Relaxed surfaces of Hf3C2Pt2 (R-3m)

Miller indices refer to the conventional cell with roughly a = 3.3 Å, c = 32.6 Å. A slab's termination, or an adsorbate's site, needn't be the most stable one. Unless it was free, the lattice is the bulk crystal's, which may come from another functional.

A (0001) slab with H added as an adsorbate (6 C, 1 H, 9 Hf and 6 Pt atoms), relaxed in r2SCAN with the first 12 atoms held:
22
Lattice="0 5.6266 0 -4.8728 2.8133 0 0 0 24.3012" pbc="T T F"
Pt 0 0 6.313
Pt -1.624 2.813 6.313
Pt -3.249 5.627 6.313
Hf -3.249 1.876 8.273
Hf 0 1.876 8.273
Hf -1.624 4.689 8.273
C -1.624 0.938 9.517
C -3.249 3.751 9.517
C 0 3.751 9.517
Hf 0 0 10.901
Hf -1.624 2.813 10.901
Hf -3.249 5.627 10.901
C -3.255 1.921 12.294
C -4.833 4.669 12.276
C -1.662 4.663 12.303
Hf -1.629 6.557 13.449
Hf -4.856 6.564 13.466
Hf -3.293 3.773 13.62
Pt -0.699 2.263 15.615
Pt -0.521 5.228 15.588
Pt -3.113 6.336 15.565
H -1.286 3.761 16.235

A (0001) slab (6 C, 9 Hf and 6 Pt atoms), relaxed in r2SCAN with the first 12 atoms held:
21
Lattice="0 5.6266 0 -4.8728 2.8133 0 0 0 24.3012" pbc="T T F"
Pt 0 0 6.313
Pt -1.624 2.813 6.313
Pt -3.249 5.627 6.313
Hf -3.249 1.876 8.273
Hf 0 1.876 8.273
Hf -1.624 4.689 8.273
C -1.624 0.938 9.517
C -3.249 3.751 9.517
C 0 3.751 9.517
Hf 0 0 10.901
Hf -1.624 2.813 10.901
Hf -3.249 5.627 10.901
C 0 1.926 12.29
C -1.58 4.664 12.291
C -3.292 7.477 12.291
Hf -1.624 0.939 13.457
Hf -3.248 3.752 13.457
Hf 0 3.753 13.64
Pt -2.278 2.436 15.562
Pt -4.871 3.577 15.561
Pt -2.589 5.248 15.561

A (0001) slab with OH added as an adsorbate (6 C, 1 H, 9 Hf, 1 O and 6 Pt atoms), relaxed in r2SCAN with the first 12 atoms held:
23
Lattice="0 5.6266 0 -4.8728 2.8133 0 0 0 24.3012" pbc="T T F"
Pt 0 0 6.313
Pt -1.624 2.813 6.313
Pt -3.249 5.627 6.313
Hf -3.249 1.876 8.273
Hf 0 1.876 8.273
Hf -1.624 4.689 8.273
C -1.624 0.938 9.517
C -3.249 3.751 9.517
C 0 3.751 9.517
Hf 0 0 10.901
Hf -1.624 2.813 10.901
Hf -3.249 5.627 10.901
C -0.02 1.864 12.314
C -1.629 4.717 12.284
C -3.226 7.483 12.285
Hf -3.246 3.751 13.455
Hf -4.872 6.566 13.455
Hf -1.638 6.556 13.664
Pt -3.282 5.607 15.459
Pt -1.79 3.46 15.581
Pt -4.396 7.972 15.581
O -0.787 1.421 15.744
H -1.454 1.035 16.341

A (0001) slab with OH added as an adsorbate (6 C, 1 H, 9 Hf, 1 O and 6 Pt atoms), relaxed in r2SCAN with the first 12 atoms held:
23
Lattice="0 5.6266 0 -4.8728 2.8133 0 0 0 24.3012" pbc="T T F"
Pt 0 0 6.313
Pt -1.624 2.813 6.313
Pt -3.249 5.627 6.313
Hf -3.249 1.876 8.273
Hf 0 1.876 8.273
Hf -1.624 4.689 8.273
C -1.624 0.938 9.517
C -3.249 3.751 9.517
C 0 3.751 9.517
Hf 0 0 10.901
Hf -1.624 2.813 10.901
Hf -3.249 5.627 10.901
C -0.036 1.865 12.293
C -1.617 4.73 12.307
C -3.218 7.477 12.27
Hf -3.231 3.753 13.455
Hf -4.867 6.543 13.466
Hf -1.684 0.991 13.61
Pt -1.477 3.392 15.607
Pt -3.685 5.156 15.567
Pt -3.788 2.275 15.661
O -0.517 4.706 16.985
H -1.068 5.5 17.008

A (0001) slab with OH added as an adsorbate (6 C, 1 H, 9 Hf, 1 O and 6 Pt atoms), relaxed in r2SCAN with the first 12 atoms held:
23
Lattice="0 5.6266 0 -4.8728 2.8133 0 0 0 24.3012" pbc="T T F"
Pt 0 0 6.313
Pt -1.624 2.813 6.313
Pt -3.249 5.627 6.313
Hf -3.249 1.876 8.273
Hf 0 1.876 8.273
Hf -1.624 4.689 8.273
C -1.624 0.938 9.517
C -3.249 3.751 9.517
C 0 3.751 9.517
Hf 0 0 10.901
Hf -1.624 2.813 10.901
Hf -3.249 5.627 10.901
C -3.34 1.928 12.215
C -1.624 4.584 12.215
C -4.781 4.741 12.217
Hf -3.248 3.75 13.44
Hf 0 3.752 13.441
Pt -4.076 2.354 15.705
Pt -1.624 3.735 15.709
Pt -4.046 5.167 15.708
Hf -1.621 0.944 16.058
O -1.627 0.941 17.954
H -1.2 1.461 18.636
